Relaxed structures: amorphous SiO2/HfO2 with an oxide layer of 75% Ba and 25% Al

Each slab has the added oxide between SiO2 below and HfO2 above. Learned potentials melted, quenched and relaxed it. DFT then relaxed only its middle, for up to 12 steps.

A slab (Al2Ba6Hf24O105Si24), relaxed in r2SCAN:
161
Lattice="10.5 0 0 0 10.5 0 0 0 29" pbc="T T F"
O 2.121 7.28 5.044
O 0.8 4.905 5.061
O 3.674 9.359 5.35
O 0.813 2.128 5.406
O 10.127 7.461 5.415
O 4.831 1.484 5.454
O 3.021 3.514 5.521
Si 0.868 6.426 5.628
O 6.137 9.443 5.685
Si 1.425 3.586 5.809
O 0.05 10.174 5.819
Si 4.831 10.38 5.928
Si 3.241 7.932 6.016
Si 4.372 2.923 6.21
O 5.405 4.219 6.194
O 4.287 6.705 6.201
O 6.742 6.724 6.437
Si 9.913 8.779 6.369
Si 0.687 0.964 6.556
O 8.355 8.876 6.599
Si 6.857 8.357 6.681
Si 5.452 5.758 6.808
O 1.055 6.288 7.247
O 2.126 0.716 7.298
O 1.073 3.748 7.384
O 2.691 8.242 7.534
O 4.603 10.493 7.521
O 10.264 1.556 7.779
O 4.023 2.496 7.753
O 0.096 8.623 7.831
Si 1.317 7.613 8.137
Si 3.498 0.993 8.151
O 6.269 8.581 8.167
O 5.309 5.519 8.414
Si 0.381 2.865 8.539
O 7.709 5.234 9.238
O 9.912 3.975 9.272
O 6.623 0.46 9.446
O 6.286 3.088 9.387
Si 6.209 4.718 9.506
Si 6.442 9.345 9.568
O 3.438 0.604 9.707
O 1.367 2.389 9.744
O 1.464 7.208 9.66
Si 9.024 5.031 10.138
Si 6.68 1.822 10.322
O 7.754 8.749 10.3
O 5.079 9.088 10.423
O 9.369 6.556 10.606
Si 3.781 9.981 10.845
O 8.197 1.867 10.934
O 5.806 5.105 11.002
Si 1.253 8.05 11.019
O 10.354 8.854 11.015
O 2.507 9.037 11.136
Si 8.917 8.054 11.199
Si 1.42 2.824 11.313
O 1.481 4.452 11.369
O 5.703 1.768 11.6
O 8.812 4.319 11.601
O 3.611 5.908 12.04
O 2.648 2.171 12.124
O 0.047 2.381 12.095
Si 8.932 2.752 12.11
O 1.288 6.975 12.24
O 4.063 0.169 12.254
Si 4.987 5.059 12.401
Si 2.08 5.529 12.431
Si 4.295 1.865 12.553
O 8.488 8.079 12.729
O 4.559 3.555 12.8
Ba 7.274 0.033 13.522
O 8.285 2.562 13.533
O 5.69 5.748 13.65
Ba 9.474 5.925 13.824
O 1.871 5.115 13.942
O 4.5 1.56 14.165
Ba 3.804 7.678 14.206
Ba 1.832 2.573 14.979
O 5.479 9.475 15.023
Al 4.293 0.216 15.346
Ba 6.111 3.713 15.325
O 2.731 9.832 15.399
O 0.67 7.654 15.552
O 8.05 5.258 15.848
O 7.821 0.537 16.028
O 0.308 4.482 15.964
O 0.363 0.727 16.109
O 3.384 6.266 16.387
Ba 7.312 8.263 16.601
Hf 1.194 9.37 16.577
O 4.089 1.352 16.697
Hf 1.353 6.116 16.687
Al 9.289 4.605 16.836
Hf 9.226 0.979 17.181
O 9.007 3.113 17.773
O 9.655 9.513 17.754
O 9.914 5.881 17.904
O 1.685 7.738 17.924
O 5.378 4.488 18.008
O 5.698 7.284 18.24
O 2.239 10.123 18.246
O 2.258 4.896 18.283
Hf 4.097 6.105 18.27
O 5.546 9.991 18.286
Hf 3.944 0.609 18.511
O 8.862 1.036 19.297
O 0.814 2.338 19.284
O 8.046 7.653 19.388
O 3.949 2.397 19.513
Hf 5.574 3.697 19.749
Hf 9.376 6.257 19.741
Hf 9.44 2.849 19.776
Hf 2.149 3.643 19.77
O 3.708 7.484 19.754
Hf 2.011 8.659 19.75
Hf 5.611 8.661 19.751
Hf 9.179 9.402 19.768
O 0.195 7.59 20.043
O 7.61 4.363 20.155
O 0.268 4.621 20.325
O 4.068 4.854 20.283
O 3.913 9.932 20.316
O 7.282 9.839 20.402
O 0.507 10.045 20.389
O 2.178 3.423 21.939
O 5.675 3.425 21.941
O 9.177 3.42 21.943
O 2.177 8.672 21.955
O 5.675 8.673 21.955
O 9.176 8.669 21.954
O 2.178 0.698 22.142
O 5.68 0.698 22.145
O 9.178 0.692 22.147
O 2.177 5.95 22.14
O 5.682 5.95 22.145
O 9.179 5.948 22.141
Hf 0.428 4.835 22.425
Hf 3.928 4.838 22.425
Hf 7.43 4.835 22.428
Hf 0.429 10.083 22.439
Hf 3.928 10.085 22.439
Hf 7.427 10.083 22.441
Hf 2.179 2.174 23.524
Hf 5.678 2.173 23.526
Hf 9.179 2.169 23.527
Hf 2.178 7.416 23.534
Hf 5.68 7.419 23.536
Hf 9.18 7.416 23.534
O 0.431 3.464 23.896
O 3.924 3.466 23.896
O 7.424 3.462 23.898
O 0.428 8.711 23.91
O 3.927 8.711 23.91
O 7.423 8.71 23.912
O 0.429 1.025 23.957
O 3.928 1.027 23.955
O 7.428 1.024 23.96
O 0.427 6.27 23.956
O 3.928 6.271 23.954
O 7.434 6.269 23.959

A slab (Al2Ba6Hf24O105Si24), relaxed in r2SCAN:
161
Lattice="10.5 0 0 0 10.5 0 0 0 29" pbc="T T F"
O 8.537 1.519 5.067
O 7.627 9.33 5.103
O 7.318 6.586 5.169
O 8.149 4.062 5.341
O 9.685 7.836 5.299
O 0.241 3.421 5.409
O 1.026 5.926 5.573
Si 9.214 2.897 5.726
O 5.529 4.662 5.713
Si 8.112 7.9 5.733
Si 7.677 0.293 5.797
Si 7.079 5.138 5.903
O 2.837 4.144 5.961
O 6.146 0.677 6.231
Si 1.261 4.443 6.21
Si 0.442 7.311 6.151
O 1.574 8.473 6.417
Si 4.309 4.074 6.639
O 4.557 2.524 6.951
O 8.451 0.153 7.215
O 9.367 2.627 7.324
O 7.882 7.853 7.354
Si 5.653 1.527 7.55
O 7.405 5.312 7.495
O 10.353 6.924 7.602
O 3.285 7.091 7.715
O 0.984 4.418 7.83
Si 2.449 8.462 7.801
Si 8.473 1.536 8.084
O 4.376 4.827 8.074
O 3.362 9.729 8.149
O 7.002 2.208 8.153
Si 7.291 6.694 8.343
O 5.745 7.101 8.491
Si 4.351 6.326 8.65
O 5.051 0.817 8.842
Si 0.008 7.64 9.062
O 1.456 8.354 9.073
O 9.485 8.867 9.325
Ba 2.095 2.139 9.377
Si 0.574 4.824 9.406
O 9.07 1.037 9.509
Si 4.137 10.172 9.568
O 7.969 6.516 9.775
O 2.093 4.896 9.918
O 0.005 6.26 9.898
O 10.36 3.568 10.032
O 4.19 6.146 10.265
O 5.042 9.042 10.262
Si 8.934 10.072 10.265
O 3.141 0.312 10.613
O 7.405 9.911 10.705
O 3.748 3.389 11.014
Si 3.31 4.971 10.964
Si 8.064 6.794 11.393
Si 6.168 9.113 11.467
O 9.879 10.267 11.573
O 9.35 7.732 11.708
O 6.71 7.603 11.755
Ba 9.554 2.696 12.218
O 8.123 5.386 12.209
O 1.374 8.69 12.419
Si 10.325 8.87 12.414
O 2.942 5.119 12.533
Al 3.028 3.287 12.697
O 5.627 9.772 12.797
O 1.513 2.471 12.908
Ba 3.113 10.367 13.263
O 4.185 2.641 13.768
Si 7.896 5.394 13.904
O 9.681 9.077 13.898
O 6.433 5.721 14.329
O 8.977 6.544 14.303
O 8.418 3.911 14.4
Ba 4.145 6.478 14.599
Si 9.616 7.854 14.978
Si 4.624 2.742 15.339
O 6.207 2.344 15.39
O 0.649 7.417 15.399
Ba 6.556 10.023 15.498
Ba 1.054 2.684 15.73
Al 7.783 2.962 15.796
O 4.117 4.202 15.896
O 4.289 8.636 15.906
O 3.784 1.532 16.052
O 8.919 1.64 16.084
O 8.773 8.416 16.191
O 10.448 4.967 16.347
Si 0.838 6.285 16.549
O 2.388 6.108 16.945
O 7.724 3.619 17.45
Hf 3.988 8.611 17.839
O 2.487 3.08 17.857
O 4.928 6.606 17.908
O 0.075 6.859 17.916
O 7.841 10.113 17.91
O 10.393 10.137 17.944
O 2.64 10.216 17.85
O 5.219 10.271 17.868
O 5.064 3.104 18.015
Hf 3.855 4.784 17.98
O 7.962 6.623 17.981
Hf 9.138 1.256 18.116
O 10.255 3.038 18.088
Hf 3.796 1.4 18.193
Hf 9.086 4.924 18.203
Hf 9.008 8.443 18.253
O 2.411 8.21 19.253
O 7.626 1.554 19.445
Hf 6.462 3.221 19.431
Hf 6.414 6.643 19.393
Hf 1.278 10.11 19.41
Hf 1.217 3.103 19.469
O 2.398 4.983 19.475
Hf 6.473 10.183 19.461
Hf 1.286 6.647 19.586
O 2.367 1.386 19.707
O 7.64 4.856 19.701
O 7.589 8.397 19.711
O 5.082 4.904 19.842
O 5.103 8.465 19.779
O 10.365 1.315 19.907
O 5.098 1.367 19.905
O 10.349 4.952 19.865
O 10.375 8.394 19.926
O 6.239 3.149 21.545
O 6.237 6.654 21.547
O 6.236 10.16 21.544
O 0.991 3.145 21.566
O 0.99 6.649 21.569
O 0.991 10.151 21.567
O 3.709 3.152 21.749
O 3.707 6.653 21.745
O 3.707 10.153 21.747
O 8.964 3.146 21.753
O 8.964 6.65 21.756
O 8.963 10.149 21.751
Hf 4.827 1.403 22.028
Hf 10.082 1.398 22.048
Hf 4.825 4.903 22.029
Hf 4.824 8.404 22.026
Hf 10.08 8.401 22.05
Hf 10.079 4.898 22.05
Hf 2.246 3.149 23.148
Hf 7.487 3.147 23.134
Hf 2.246 6.65 23.148
Hf 7.487 6.651 23.135
Hf 2.246 10.15 23.148
Hf 7.487 10.151 23.132
O 0.951 1.402 23.525
O 6.194 1.407 23.504
O 0.949 4.9 23.525
O 6.194 4.905 23.502
O 0.95 8.402 23.525
O 6.194 8.41 23.497
O 3.395 1.399 23.565
O 8.636 1.397 23.567
O 3.393 4.902 23.563
O 8.633 4.897 23.566
O 3.394 8.4 23.564
O 8.634 8.401 23.568

A slab (Al2Ba6Hf24O105Si24), relaxed in r2SCAN:
161
Lattice="10.5 0 0 0 10.5 0 0 0 29" pbc="T T F"
O 0.289 7.352 5.05
O 8.168 8.371 5.049
O 7.539 0.433 5.208
O 5.524 9.154 5.18
O 8.546 5.795 5.258
O 2.95 8.216 5.255
O 7.878 3.098 5.584
Si 9.219 7.242 5.583
Si 7.068 9.426 5.65
O 3.415 0.221 5.911
Si 4.06 9.236 5.91
O 9.895 1.526 5.977
O 10.325 4.081 5.955
Si 1.636 7.568 5.976
Si 8.265 1.59 6.085
O 1.94 2.366 6.104
Si 8.732 4.411 6.077
Si 0.412 2.685 6.52
O 2.099 6.208 6.749
Si 2.875 1.327 6.954
O 9.375 7.399 7.2
O 1.203 8.597 7.166
O 7.112 9.356 7.282
O 4.313 8.902 7.461
O 4.19 2.051 7.6
O 8.316 4.594 7.62
O 7.849 1.303 7.664
O 9.588 9.929 7.914
Si 10.303 8.498 7.964
O 1.874 0.763 8.144
O 0.317 2.795 8.149
O 5.764 4.244 8.149
O 3.12 4.274 8.174
Si 2.657 5.803 8.224
Si 8.041 10.284 8.25
Si 4.426 3.384 8.503
O 3.954 6.67 8.68
Si 7.248 4.4 8.825
Si 4.203 8.252 8.965
Si 0.92 1.662 9.171
O 1.565 5.984 9.4
O 10.419 8.069 9.496
O 2.925 8.992 9.696
O 7.546 5.688 9.81
O 7.747 10.394 9.825
O 10.195 0.865 9.904
O 7.465 3.15 9.863
O 4.556 2.929 9.991
O 5.384 8.328 10.063
O 1.764 2.228 10.428
Si 0.666 6.929 10.357
Si 8.962 0.436 10.829
Ba 5.153 0.731 10.924
O 10.076 5.927 10.982
Si 8.461 5.814 11.161
Si 2.485 9.039 11.296
Si 7.537 3.053 11.513
O 1.544 7.703 11.473
O 1.703 10.405 11.64
O 8.432 1.677 11.73
Ba 3.938 4.449 11.756
O 9.17 9.688 11.826
O 8.022 7.158 11.911
Al 5.302 8.129 11.889
Si 1.86 1.535 11.976
O 8.273 4.433 12.011
O 3.836 9.065 12.148
O 6.189 2.794 12.305
O 6.603 9.201 12.435
O 3.338 1.91 12.505
Si 8.116 8.639 12.611
O 5.032 6.647 12.759
O 0.671 2.042 12.897
O 2.633 6.398 13.973
O 8.745 8.598 14.06
Si 4.214 6.263 14.207
Ba 9.636 0.585 14.445
Ba 1.488 4.2 14.438
O 4.458 4.641 14.396
Ba 5.003 2.178 14.764
O 4.852 7.181 15.389
O 2.458 2.173 15.454
Ba 9.897 7.33 15.841
O 7.69 0.213 16.077
O 0.972 0.004 16.28
O 3.785 0.122 16.334
Si 2.347 0.891 16.35
O 0.261 4.941 16.474
O 7.48 6.564 16.578
Al 5.958 7.456 16.634
O 5.871 8.962 17.687
O 9.482 8.981 17.911
Hf 7.684 10.377 17.904
O 2.285 1.229 18.023
O 2.524 3.884 18.141
O 5.772 3.997 18.09
O 5.912 1.074 18.163
O 9.417 1.078 18.15
Hf 7.438 5.371 18.243
O 2.447 6.419 18.171
O 5.577 6.513 18.159
Hf 0.816 5.134 18.307
O 2.385 9.211 18.257
Hf 4.208 10.285 18.31
O 9.397 6.139 18.375
Hf 0.586 10.255 18.404
Hf 4.084 5.055 18.649
O 7.944 3.584 19.167
O 0.468 3.54 19.535
Hf 2.386 2.487 19.647
Hf 5.95 2.475 19.581
Hf 9.381 7.725 19.646
Hf 9.364 2.299 19.717
Hf 2.371 7.77 19.69
Hf 5.908 7.839 19.731
O 7.626 8.869 19.675
O 0.552 8.856 19.915
O 4.239 8.9 19.857
O 4.072 1.106 19.988
O 4.162 3.601 20.038
O 0.7 1.058 20.111
O 7.443 6.303 20.059
O 0.704 6.368 20.133
O 7.593 1.207 20.162
O 4.092 6.362 20.202
O 2.37 2.264 21.792
O 5.867 2.26 21.79
O 9.37 2.258 21.79
O 2.363 7.512 21.786
O 5.87 7.509 21.788
O 9.372 7.509 21.788
O 2.368 4.985 21.981
O 5.87 4.984 21.982
O 9.369 4.981 21.977
O 2.37 10.237 21.983
O 5.869 10.233 21.98
O 9.37 10.233 21.979
Hf 0.62 0.853 22.273
Hf 4.12 0.854 22.274
Hf 7.62 0.851 22.272
Hf 0.618 6.103 22.27
Hf 4.119 6.101 22.269
Hf 7.621 6.1 22.27
Hf 2.369 3.518 23.374
Hf 5.869 3.516 23.373
Hf 9.369 3.517 23.372
Hf 2.368 8.766 23.37
Hf 5.869 8.766 23.37
Hf 9.369 8.765 23.371
O 0.619 2.226 23.745
O 4.12 2.226 23.747
O 7.619 2.225 23.742
O 0.619 7.474 23.744
O 4.115 7.476 23.737
O 7.621 7.475 23.74
O 0.617 4.667 23.799
O 4.118 4.668 23.799
O 7.621 4.667 23.8
O 0.618 9.917 23.8
O 4.12 9.916 23.799
O 7.618 9.916 23.799

A slab (Al2Ba6Hf24O105Si24), relaxed in r2SCAN:
161
Lattice="10.5 0 0 0 10.5 0 0 0 30" pbc="T T F"
O 8.62 4.161 5.489
O 0.747 5.16 5.647
O 5.714 4.137 5.682
O 2.702 7.331 5.775
O 5.277 7.773 5.961
O 3.892 2.138 6.109
O 7.341 6.293 6.098
Si 7.195 4.681 6.16
Si 10.064 4.243 6.309
O 3.81 9.864 6.286
O 3.202 4.806 6.397
Si 2.022 5.938 6.364
Si 4.367 3.67 6.532
Si 3.845 8.242 6.529
O 0.061 2.708 6.658
O 7.486 8.92 6.747
Si 6.628 7.547 6.815
O 9.301 0.423 6.928
Si 3.911 0.792 7.067
Si 8.727 9.537 7.579
O 7.202 4.192 7.697
O 1.394 6.51 7.747
O 9.757 8.275 7.661
Si 9.943 1.676 7.782
O 9.688 4.899 7.76
O 2.667 0.768 8.078
O 5.21 1.019 8.063
O 4.679 3.568 8.121
O 3.847 7.892 8.133
O 6.277 7.185 8.382
Si 0.535 7.675 8.467
Si 8.517 4.153 8.617
O 8.979 2.593 8.734
O 1.433 8.998 8.711
O 0.371 0.977 8.914
Si 5.148 2.332 9.05
O 8.257 10.079 9.029
Si 1.675 0.043 9.115
Si 4.896 7.31 9.24
O 7.794 5.052 9.769
O 4.628 5.807 9.793
O 6.504 2.533 9.928
O 0.141 7.004 9.91
O 4.098 1.915 10.197
O 10.199 4.313 10.254
O 2.11 0.445 10.628
O 4.745 8.243 10.555
Si 8.618 9.999 10.622
Si 0.091 5.678 10.898
O 10.22 9.913 10.89
Si 3.517 0.909 11.311
Si 7.73 5.025 11.324
O 7.979 0.843 11.365
Si 7.055 2.187 11.409
Si 4.756 5.625 11.395
O 8.044 8.643 11.368
O 4.287 4.123 11.722
O 2.148 8.599 11.727
O 8.937 6.083 11.782
O 7.964 3.493 11.9
O 6.358 5.658 11.884
O 4.324 10.179 11.866
Ba 0.429 2.564 12.005
O 0.972 5.401 12.139
Si 3.822 8.462 12.051
Si 0.765 9.374 12.125
O 3.868 6.663 12.199
Si 8.799 7.651 12.403
O 5.861 2.114 12.522
O 3.234 1.941 12.582
O 10.324 8.104 12.658
Si 4.474 3.003 12.853
O 0.848 0.104 13.124
O 3.964 8.554 13.685
O 8.174 7.461 13.845
Ba 2.185 6.382 14.217
O 4.468 3.609 14.305
Ba 5.207 10.378 14.819
Al 9.471 7.3 15.049
O 10.027 5.636 15.324
O 0.435 8.193 15.407
Ba 6.911 5.273 15.577
Ba 0.863 0.319 15.704
O 9.491 2.33 15.745
O 1.915 3.879 15.783
O 6.011 7.892 16.141
O 3.462 1.304 16.252
Hf 3.79 3.383 16.324
O 7.54 10.443 16.264
O 6.088 2.687 16.375
Hf 0.01 3.94 16.593
O 8.759 7.663 16.607
O 4.583 5.356 16.761
Hf 7.817 1.905 16.872
Al 7.4 8.766 16.866
O 2.41 7.206 16.997
Hf 4.376 7.407 17.231
Hf 0.45 7.276 17.317
O 8.386 3.964 17.483
O 4.551 9.524 17.819
O 10.453 5.512 18.021
O 1.889 10.076 17.983
O 0.569 2.991 18.208
Hf 3.521 0.859 18.253
O 3.465 2.942 18.268
O 7.278 8.748 18.606
O 8.1 1.401 18.797
O 0.046 8.271 18.937
O 4.915 7.266 19.089
Hf 8.958 4.623 19.342
O 5.324 0.953 19.468
Ba 5.077 4.74 19.469
Hf 5.291 9.158 19.704
O 8.402 6.44 19.778
O 2.128 1.178 19.87
Hf 1.46 9.736 19.885
Hf 1.636 3.114 19.972
Hf 8.691 8.385 20.017
O 7.231 3.616 20.229
Hf 7.027 1.551 20.337
O 3.386 9.398 20.457
O 10.408 4.082 20.577
O 3.05 4.286 20.617
O 7.014 9.804 20.691
O 10.11 9.805 20.683
O 1.577 2.867 22.238
O 5.076 2.873 22.235
O 8.584 2.867 22.238
O 1.58 8.116 22.246
O 5.079 8.121 22.243
O 8.588 8.116 22.247
O 1.576 0.144 22.441
O 5.078 0.146 22.435
O 8.581 0.143 22.44
O 1.579 5.395 22.439
O 5.08 5.399 22.431
O 8.581 5.396 22.435
Hf 3.33 4.284 22.719
Hf 6.829 4.285 22.719
Hf 10.33 4.282 22.724
Hf 3.326 9.533 22.728
Hf 6.828 9.534 22.727
Hf 10.33 9.531 22.732
Hf 1.577 1.622 23.826
Hf 5.077 1.622 23.82
Hf 8.578 1.619 23.824
Hf 1.58 6.867 23.83
Hf 5.081 6.869 23.825
Hf 8.583 6.866 23.829
O 6.826 0.476 24.248
O 3.327 2.917 24.194
O 6.826 2.916 24.19
O 10.328 2.916 24.199
O 3.333 5.722 24.247
O 6.83 5.722 24.246
O 3.328 8.165 24.202
O 6.831 8.165 24.199
O 10.333 8.163 24.208
O 3.328 0.476 24.25
O 10.326 0.474 24.254
O 10.329 5.721 24.251

A slab (Al2Ba6Hf24O105Si24), relaxed in r2SCAN:
161
Lattice="10.5 0 0 0 10.5 0 0 0 29" pbc="T T F"
O 6.755 5.609 5.134
O 3.919 6.022 5.124
O 9.316 6.219 5.142
O 10.026 8.776 5.141
O 8.464 3.611 5.309
O 1.366 6.71 5.307
O 8.96 0.891 5.523
Si 8.218 5.173 5.708
Si 10.4 7.28 5.708
O 2.693 2.35 5.821
Si 5.292 5.45 5.808
O 5.055 3.831 5.875
O 0.951 0.298 5.988
Si 9.948 10.167 5.991
Si 8.991 2.382 6.228
Si 2.692 6.386 6.159
O 4.995 1.237 6.516
Si 4.161 2.634 6.493
O 0.071 2.704 6.5
Si 1.38 1.749 6.587
O 3.12 7.67 7.053
O 5.299 9.043 7.127
O 5.401 6.365 7.175
O 2.547 5.173 7.252
O 8.339 5.241 7.327
O 10.437 7.407 7.339
O 9.418 9.768 7.489
Si 5.199 0.071 7.642
O 8.08 2.36 7.582
Si 4.609 7.704 7.71
O 3.86 3.095 8.015
O 1.715 1.569 8.15
O 6.625 0.3 8.349
Si 9.597 8.398 8.339
O 3.906 0.121 8.62
Si 3.162 4.442 8.58
O 8.208 7.57 8.608
Si 8.342 5.941 8.767
Si 7.593 1.498 8.897
Si 2.644 0.864 9.257
O 4.889 7.664 9.297
O 4.304 5.209 9.42
O 6.923 5.657 9.557
O 9.768 5.725 9.554
O 2.047 4.083 9.724
O 8.595 0.609 9.836
O 10.365 8.345 9.768
O 7.001 2.624 9.93
Si 5.433 6.236 10.047
O 3.361 1.904 10.25
O 1.753 10.457 10.277
Si 10.211 6.94 10.595
Si 2.427 3.04 10.912
Si 8.502 0.267 11.442
O 1.085 2.259 11.453
Si 7.254 2.985 11.516
O 5.347 6.599 11.578
O 0.975 6.736 11.571
O 8.901 6.924 11.566
Si 1.105 0.592 11.68
O 8.233 4.26 11.793
O 10.06 0.12 11.896
Ba 4.307 9.367 11.873
O 7.67 9.474 11.918
O 7.941 1.643 12.146
O 3.308 3.529 12.157
O 5.897 3.4 12.267
Si 8.625 5.634 12.554
O 4.623 1.127 12.865
O 1.894 0.191 12.981
Si 4.579 2.7 12.961
Si 0.837 6.513 13.24
Al 7.37 8.22 13.189
O 10.066 5.323 13.315
O 7.563 6.355 13.515
O 2.162 5.847 13.795
O 5.71 8.468 13.841
Ba 4.858 5.864 14.136
O 0.245 7.727 14.055
Ba 1.524 3.447 14.234
O 4.319 3.252 14.442
O 8.08 8.74 14.731
Ba 10.313 10.084 14.673
Al 6.455 8.679 15.508
Ba 3.839 0.916 15.7
Ba 8.992 6.611 16.004
O 6.312 7.043 16.211
O 6.04 10.155 16.295
O 1.552 10.392 16.347
O 1.751 2.843 16.481
O 7.659 4.938 17.926
O 5.075 1.641 18.049
O 7.644 1.607 18.041
O 10.351 5.138 17.986
O 10.318 8.355 17.985
O 7.647 8.558 17.967
O 5.155 4.979 18.121
O 2.372 5.189 18.094
O 2.356 8.352 18.147
O 0.09 1.5 18.22
Hf 1.133 3.421 18.189
O 5.125 8.521 18.224
Hf 1.081 10.068 18.175
Hf 6.336 6.783 18.287
Hf 6.441 10.285 18.288
Hf 6.489 3.3 18.489
Hf 1.235 6.758 18.631
O 2.692 0.008 19.333
O 2.677 3.107 19.472
Hf 9.09 1.518 19.587
Hf 3.778 5.025 19.591
Hf 9.004 5.015 19.592
Hf 3.765 8.534 19.622
Hf 8.969 8.536 19.583
Hf 3.92 1.541 19.689
O 7.858 6.754 19.723
O 7.904 10.294 19.786
O 7.87 3.294 19.921
O 10.386 3.36 20.028
O 5.118 6.747 20.036
O 10.397 10.164 20.039
O 5.179 3.296 20.105
O 2.632 6.757 20.067
O 10.367 6.753 20.113
O 5.166 10.311 20.066
O 3.993 1.522 21.742
O 9.243 1.527 21.739
O 3.997 5.023 21.742
O 9.246 5.028 21.741
O 3.998 8.528 21.745
O 9.25 8.52 21.743
O 1.268 1.522 21.935
O 6.517 1.523 21.939
O 1.271 5.023 21.938
O 6.521 5.024 21.936
O 1.276 8.522 21.936
O 6.524 8.521 21.938
Hf 0.154 3.273 22.223
Hf 5.403 3.273 22.226
Hf 0.156 6.773 22.226
Hf 5.407 6.772 22.227
Hf 0.156 10.271 22.222
Hf 5.404 10.271 22.227
Hf 2.739 1.521 23.325
Hf 7.988 1.523 23.324
Hf 2.739 5.02 23.326
Hf 7.991 5.023 23.326
Hf 2.742 8.521 23.327
Hf 7.993 8.521 23.326
O 4.03 3.272 23.694
O 9.281 3.275 23.692
O 4.034 6.77 23.695
O 9.284 6.772 23.698
O 4.034 10.273 23.7
O 9.283 10.275 23.69
O 1.59 3.27 23.752
O 6.84 3.274 23.753
O 1.593 6.773 23.756
O 6.844 6.772 23.755
O 1.591 10.27 23.752
O 6.842 10.271 23.753

A slab (Al2Ba6Hf24O105Si24), relaxed in r2SCAN:
161
Lattice="10.5 0 0 0 10.5 0 0 0 30" pbc="T T F"
O 10.09 9.16 5.484
O 9.346 1.275 5.568
O 10.116 6.56 5.554
O 9.196 4.045 5.7
O 2.081 8.043 5.794
Si 0.441 7.893 6.066
O 7.469 5.895 6.234
Si 9.087 5.543 6.345
Si 9.2 10.285 6.26
O 4.703 9.292 6.384
O 7.614 9.796 6.356
Si 9.341 2.633 6.489
O 4.55 5.86 6.541
O 5.853 1.203 6.55
Si 3.198 8.731 6.866
Si 6.062 10.117 6.896
O 5.995 3.833 7.011
Si 6.083 5.442 7.008
O 0.166 2.857 7.391
Si 6.465 2.39 7.493
O 8.076 2.392 7.469
O 2.293 9.936 7.46
Si 3.392 6.002 7.742
O 0.282 7.858 7.707
O 10.027 10.475 7.665
O 1.754 5.787 7.809
O 9.614 5.577 7.922
O 3.493 7.612 8.019
Si 1.002 10.329 8.36
O 6.267 6.156 8.45
Si 0.398 6.431 8.517
O 6.15 9.936 8.512
O 3.85 4.76 8.712
O 1.461 1.271 8.941
Si 0.568 2.601 8.933
O 6.029 2.026 9.011
O 1.524 3.724 9.597
Si 6.332 0.563 9.668
O 0.644 9.463 9.663
O 9.733 2.461 9.815
Si 3.103 3.958 9.951
O 7.888 0.466 10.125
Si 6.246 6.009 10.106
O 0.468 6.554 10.069
O 3.802 2.546 10.291
O 6.541 4.405 10.38
Si 8.943 1.467 10.803
O 4.83 6.527 10.765
O 7.515 6.695 10.931
O 5.365 0.561 10.962
Si 0.602 9.824 11.228
O 3.143 4.708 11.379
O 10.076 0.591 11.591
Si 4.553 1.853 11.553
Si 0.575 6.972 11.631
O 2.111 10.184 11.569
Si 6.976 3.659 11.75
O 8.149 2.52 11.756
O 0.042 8.474 11.911
Si 3.672 6.171 11.96
O 2.151 6.895 12.006
O 5.63 2.893 12.279
O 9.888 6.014 12.277
Si 8.232 6.288 12.369
O 3.481 1.449 12.685
O 7.524 4.819 12.763
Si 2.896 10.37 13.013
O 4.044 9.358 13.263
Ba 1.011 2.6 13.409
O 4.333 6.149 13.385
O 8.025 7.362 13.531
O 1.645 0.074 14.016
Ba 5.233 4.238 14.928
Al 9.098 7.554 14.936
O 0.135 8.327 14.915
O 2.574 3.713 15.14
Ba 5.255 8.337 15.094
O 3.966 1.422 15.514
O 9.269 5.967 15.723
O 1.21 1.663 15.914
Hf 0.799 9.945 15.861
Si 2.676 2.34 16.005
O 9.471 0.258 16.178
O 8.119 8.265 16.277
O 6.2 6.112 16.41
O 2.648 9.004 16.485
O 6.449 10.468 16.5
Ba 1.296 6.312 16.614
Al 8.081 9.958 16.86
O 6.148 2.858 16.953
Hf 5.074 1.204 17.187
Hf 7.921 6.322 17.193
O 3.158 2.499 17.532
O 0.437 8.723 17.738
Ba 9.919 2.676 17.802
O 8.063 4.66 18.382
Hf 2.438 9.17 18.449
O 1.432 0.392 18.538
O 4.331 10.126 18.504
O 10.066 6.315 18.567
O 8.408 9.905 18.621
O 1.485 4.416 18.653
O 4.686 4.718 18.724
Hf 6.397 3.599 18.856
O 7.739 7.266 19.112
O 7.595 2.025 19.221
Hf 9.627 8.292 19.209
O 5.004 2.097 19.252
Hf 3.181 3.548 19.294
O 2.281 7.295 19.256
Ba 4.85 6.827 20.142
O 9.987 1.805 20.192
Hf 1.075 5.816 20.189
Hf 8.279 0.581 20.284
Hf 8.498 5.668 20.289
Hf 4.52 0.506 20.358
Hf 1.13 0.833 20.431
O 2.834 1.939 20.539
O 6.697 4.669 20.697
O 2.89 9.776 20.718
O 10.022 9.784 20.719
O 10.023 4.513 20.784
O 2.838 4.844 20.832
O 9.971 7.142 20.833
O 6.385 10.175 20.777
O 1.202 0.559 22.453
O 4.714 0.554 22.458
O 8.214 0.558 22.455
O 1.197 5.806 22.451
O 4.713 5.803 22.452
O 8.201 5.809 22.453
O 1.203 3.283 22.644
O 4.706 3.277 22.642
O 8.203 3.282 22.646
O 1.208 8.533 22.64
O 4.711 8.53 22.645
O 8.209 8.531 22.651
Hf 2.954 4.396 22.932
Hf 6.455 4.4 22.936
Hf 9.952 4.401 22.934
Hf 2.959 9.649 22.937
Hf 6.462 9.649 22.94
Hf 9.959 9.653 22.937
Hf 1.203 1.816 24.036
Hf 4.707 1.815 24.037
Hf 8.206 1.815 24.037
Hf 1.205 7.066 24.031
Hf 4.708 7.063 24.034
Hf 8.207 7.063 24.038
O 2.956 0.524 24.404
O 6.462 0.525 24.409
O 9.959 0.525 24.411
O 2.955 5.774 24.396
O 6.456 5.774 24.41
O 9.952 5.775 24.406
O 2.955 2.965 24.462
O 6.452 2.966 24.466
O 9.954 2.967 24.464
O 2.956 8.213 24.462
O 6.456 8.215 24.467
O 9.961 8.216 24.464
